Relaxed structures: P-3m1 Mg3Sb2(10-11) on P-3m1 La2O3(0001)

3 cells of Mg3Sb2(10-11) on 8 of La2O3(0001), with [01-1-1] along [5-4-10]; the film is strained by −0.6% and −4.5% in the plane and +3.1% along its normal. The learned potential PET-MAD placed the film on the substrate, for up to three pairs of terminations. DFT then relaxed up to 6 Å on each side of the interface, with the rest of the substrate held and the rest of the film rigid, and the same atoms of each slab alone.

The interface (48 La, 63 Mg, 72 O and 42 Sb atoms), relaxed in r2SCAN+rVV10:
225
Lattice="-1.9621 10.1951 0 -9.8102 -3.3984 0 0 0 56" pbc="T T F"
O -9.812 -1.136 7.098
O -5.888 -1.136 7.098
O -7.849 2.262 7.098
O -3.925 2.262 7.098
O -9.812 5.66 7.098
O -5.888 5.66 7.098
O -1.963 5.66 7.098
O -3.925 9.059 7.098
La -7.851 -2.271 7.726
La -9.813 1.127 7.726
La -5.889 1.127 7.726
La -1.965 1.127 7.726
La -7.851 4.525 7.726
La -3.927 4.525 7.726
La -5.889 7.924 7.726
La -1.965 7.924 7.726
O -9.808 -3.392 9.261
O -7.846 0.007 9.261
O -3.922 0.007 9.261
O -9.808 3.405 9.261
O -5.883 3.405 9.261
O -1.959 3.405 9.261
O -7.846 6.803 9.261
O -3.922 6.803 9.261
La -9.813 -1.135 10.755
La -5.889 -1.135 10.755
La -7.851 2.263 10.755
La -3.927 2.263 10.755
La -9.813 5.662 10.755
La -5.889 5.662 10.755
La -1.965 5.662 10.755
La -3.927 9.06 10.755
O -7.846 -2.265 11.428
O -9.808 1.134 11.428
O -5.884 1.134 11.428
O -1.96 1.134 11.428
O -7.846 4.532 11.428
O -3.922 4.532 11.428
O -5.884 7.93 11.428
O -1.96 7.93 11.428
O -9.81 -1.133 13.194
O -5.886 -1.133 13.194
O -7.848 2.266 13.194
O -3.924 2.266 13.194
O -9.81 5.664 13.194
O -5.886 5.664 13.194
O -1.962 5.664 13.194
O -3.924 9.062 13.194
La -7.848 -2.266 13.852
La -9.81 1.133 13.852
La -5.886 1.133 13.852
La -1.962 1.133 13.852
La -7.848 4.531 13.852
La -3.924 4.531 13.852
La -5.886 7.929 13.852
La -1.962 7.93 13.852
O -7.848 0 15.343
O -3.924 0 15.343
O 0 0 15.343
O -9.81 3.398 15.343
O -5.886 3.398 15.343
O -1.962 3.398 15.343
O -7.848 6.797 15.343
O -3.924 6.797 15.343
La -9.81 -1.133 16.833
La -5.886 -1.133 16.833
La -7.848 2.266 16.833
La -3.924 2.266 16.833
La -9.81 5.664 16.833
La -5.886 5.664 16.833
La -1.962 5.664 16.833
La -3.924 9.062 16.833
O -7.848 -2.266 17.491
O -9.81 1.133 17.491
O -5.886 1.133 17.491
O -1.962 1.133 17.491
O -7.848 4.531 17.491
O -3.924 4.531 17.491
O -5.886 7.929 17.491
O -1.962 7.93 17.491
O -9.754 -1.165 19.2
O -7.912 2.307 19.22
O -3.931 9.03 19.192
O -5.903 -1.149 19.335
O -5.816 5.647 19.325
O -1.996 5.688 19.323
O -3.98 2.233 19.436
O -9.762 5.736 19.439
La -6.041 1.125 19.947
La -1.903 1.097 19.895
La -7.787 4.519 19.917
La -9.855 1.07 19.955
La -3.87 4.509 19.967
La -5.854 7.956 19.96
La -1.981 7.982 19.968
La -7.874 -2.175 20.053
O -8.029 0.239 21.256
O -1.7 3.003 21.318
O -6.108 3.294 21.411
O -0.257 0.031 21.45
O -7.472 6.672 21.632
O -3.79 7.233 21.563
O -3.865 -0.284 21.65
O -9.961 3.543 21.676
O -3.693 4.588 22.499
La -4.034 2.224 22.617
O -7.744 -2.147 22.884
La -5.756 5.579 22.872
La -9.543 5.7 22.872
La -9.948 -1.135 22.984
La -7.889 2.103 22.983
La -3.891 9.127 22.999
La -1.906 5.948 23.178
La -5.641 -1.259 23.304
O -5.896 0.989 23.339
O -10.004 1.142 23.447
O -7.676 4.371 23.717
O -2.289 1.244 23.767
O -1.724 8.414 23.894
O -5.555 7.635 24.038
Mg -2.852 1.585 25.616
Mg -7.253 4.205 25.625
Mg -11.291 5.812 25.671
Sb -4.358 4.057 25.882
Mg -5.429 7.256 25.971
Sb -8.552 6.566 26.256
Sb -10.058 -1.692 26.482
Sb -8.38 1.857 26.695
Sb -4.405 -0.399 26.862
Mg -1.404 4.471 27.021
Sb -2.653 7.209 27.134
Mg -7.341 -0.93 27.166
Mg -5.664 2.008 27.493
Mg -9.7 4.157 27.734
Mg -1.753 -0.478 27.874
Mg -4.278 4.503 28.876
Mg -8.195 6.628 29.105
Mg -10.133 -1.367 29.273
Mg -8.382 1.721 29.897
Sb -1.591 4.438 29.92
Sb -7.437 -1.151 30
Mg -4.504 -0.576 29.974
Sb -5.557 6.749 29.955
Mg -2.613 7.286 30.184
Sb -5.478 2.269 30.318
Sb -9.459 4.456 30.506
Sb -1.606 -0.099 30.639
Mg -2.844 2.296 31.336
Mg -6.768 4.561 31.336
Mg -10.692 6.827 31.336
Mg -7.314 -0.901 32.741
Mg -1.428 4.763 32.741
Mg -5.352 7.028 32.741
Sb -4.616 -0.751 33.5
Sb -8.54 1.515 33.5
Sb -2.654 7.179 33.5
Mg -1.679 -0.216 33.822
Mg -5.603 2.049 33.822
Mg -9.527 4.315 33.822
Sb -2.672 2.582 34.146
Sb -6.596 4.848 34.146
Sb -10.52 7.114 34.146
Mg -9.785 -0.665 34.907
Mg -3.899 4.999 34.907
Mg -7.823 7.264 34.907
Mg -4.445 -0.464 36.311
Mg -8.369 1.802 36.311
Mg -2.483 7.466 36.311
Sb -1.747 -0.313 37.071
Sb -5.671 1.953 37.071
Sb -9.595 4.218 37.071
Mg -2.735 2.487 37.393
Mg -6.659 4.752 37.393
Mg -10.583 7.018 37.393
Sb -9.613 -0.379 37.717
Sb -3.727 5.285 37.717
Sb -7.651 7.551 37.717
Mg -6.917 -0.228 38.478
Mg -10.841 2.038 38.478
Mg -4.955 7.702 38.478
Mg -1.577 -0.026 39.882
Mg -5.501 2.239 39.882
Mg -9.425 4.505 39.882
Sb -2.802 2.39 40.642
Sb -6.726 4.656 40.642
Sb -10.651 6.921 40.642
Mg -9.676 -0.474 40.964
Mg -3.79 5.19 40.964
Mg -7.714 7.455 40.964
Sb -6.745 0.059 41.288
Sb -10.669 2.325 41.288
Sb -4.782 7.988 41.288
Mg -4.048 0.21 42.049
Mg -7.972 2.475 42.049
Mg -2.086 8.139 42.049
Mg -2.632 2.677 43.453
Mg -6.556 4.942 43.453
Mg -10.48 7.208 43.453
Sb -9.744 -0.571 44.213
Sb -3.858 5.093 44.213
Sb -7.782 7.359 44.213
Mg -6.85 -0.104 44.832
Sb -3.883 0.505 44.846
Mg -10.774 2.161 44.832
Sb -7.807 2.771 44.846
Mg -4.888 7.825 44.832
Sb -1.921 8.435 44.846
Mg -1.172 0.669 45.634
Mg -5.096 2.935 45.634
Mg -9.02 5.2 45.634
Mg -9.571 -0.28 47.018
Mg -3.684 5.384 47.018
Mg -7.609 7.65 47.018
Mg -3.964 0.363 47.788
Mg -7.888 2.628 47.788
Mg -2.002 8.292 47.788
Sb -6.881 -0.152 47.895
Sb -10.805 2.113 47.895
Sb -4.919 7.777 47.895
Sb -1.052 0.877 48.498
Sb -4.976 3.142 48.498
Sb -8.9 5.408 48.498
Mg -8.153 -2.358 48.95
Mg -2.267 3.306 48.95
Mg -6.191 5.572 48.95

The strained slab of P-3m1 Mg3Sb2(10-11) alone (63 Mg and 42 Sb atoms), relaxed in r2SCAN+rVV10:
105
Lattice="-1.9621 10.1951 0 -9.8102 -3.3984 0 0 0 38.4" pbc="T T F"
Mg -3.183 1.714 7.627
Mg -7.107 3.979 7.627
Mg -11.03 6.245 7.627
Sb -0.476 1.87 8.073
Sb -4.4 4.136 8.074
Sb -8.324 6.401 8.074
Sb -4.453 -0.488 8.666
Sb -8.377 1.777 8.666
Sb -2.49 7.441 8.665
Mg -7.368 -1.007 8.805
Mg -1.482 4.657 8.805
Mg -5.406 6.923 8.805
Mg -1.773 -0.378 9.558
Mg -5.697 1.887 9.559
Mg -9.621 4.153 9.559
Mg -10.171 -1.331 10.934
Mg -4.285 4.333 10.935
Mg -8.209 6.599 10.934
Sb -7.47 -1.183 11.73
Sb -1.584 4.481 11.73
Sb -5.508 6.747 11.73
Mg -4.494 -0.561 11.766
Mg -8.419 1.704 11.768
Mg -2.532 7.368 11.765
Sb -1.596 -0.074 12.363
Sb -5.521 2.192 12.364
Sb -9.445 4.457 12.363
Mg -2.834 2.314 13.129
Mg -6.758 4.579 13.129
Mg -10.682 6.845 13.129
Mg -7.304 -0.884 14.533
Mg -1.418 4.78 14.533
Mg -5.342 7.046 14.533
Sb -4.606 -0.733 15.293
Sb -8.53 1.533 15.293
Sb -2.644 7.197 15.293
Mg -1.669 -0.199 15.615
Mg -5.593 2.067 15.615
Mg -9.518 4.332 15.615
Sb -2.662 2.6 15.938
Sb -6.586 4.866 15.938
Sb -10.51 7.131 15.938
Mg -9.775 -0.647 16.7
Mg -3.889 5.016 16.7
Mg -7.813 7.282 16.7
Mg -4.435 -0.446 18.104
Mg -8.359 1.819 18.104
Mg -2.473 7.483 18.104
Sb -1.737 -0.295 18.864
Sb -5.661 1.97 18.864
Sb -9.585 4.236 18.864
Mg -2.725 2.504 19.186
Mg -6.649 4.77 19.186
Mg -10.573 7.035 19.186
Sb -9.603 -0.361 19.509
Sb -3.717 5.303 19.509
Sb -7.641 7.569 19.509
Mg -6.907 -0.21 20.271
Mg -10.831 2.056 20.271
Mg -4.945 7.72 20.271
Mg -1.567 -0.009 21.675
Mg -5.491 2.257 21.675
Mg -9.415 4.522 21.675
Sb -2.792 2.408 22.434
Sb -6.717 4.673 22.434
Sb -10.641 6.939 22.434
Mg -9.666 -0.457 22.757
Mg -3.78 5.207 22.757
Mg -7.704 7.473 22.757
Sb -6.735 0.077 23.08
Sb -10.659 2.342 23.08
Sb -4.772 8.006 23.08
Mg -4.038 0.227 23.842
Mg -7.962 2.493 23.842
Mg -2.076 8.157 23.842
Mg -2.622 2.694 25.246
Mg -6.546 4.96 25.246
Mg -10.47 7.226 25.246
Sb -9.734 -0.553 26.005
Sb -3.848 5.111 26.005
Sb -7.772 7.376 26.005
Mg -6.84 -0.087 26.625
Sb -3.873 0.523 26.639
Mg -10.764 2.179 26.625
Sb -7.798 2.788 26.639
Mg -4.878 7.843 26.625
Sb -1.911 8.452 26.639
Mg -1.162 0.687 27.427
Mg -5.086 2.953 27.427
Mg -9.01 5.218 27.427
Mg -9.561 -0.262 28.811
Mg -3.675 5.402 28.811
Mg -7.599 7.667 28.811
Mg -3.954 0.38 29.58
Mg -7.878 2.646 29.58
Mg -1.992 8.31 29.58
Sb -6.871 -0.135 29.688
Sb -10.795 2.131 29.688
Sb -4.909 7.795 29.688
Sb -1.042 0.894 30.29
Sb -4.966 3.16 30.29
Sb -8.89 5.425 30.29
Mg -8.143 -2.34 30.743
Mg -2.257 3.324 30.743
Mg -6.181 5.589 30.743
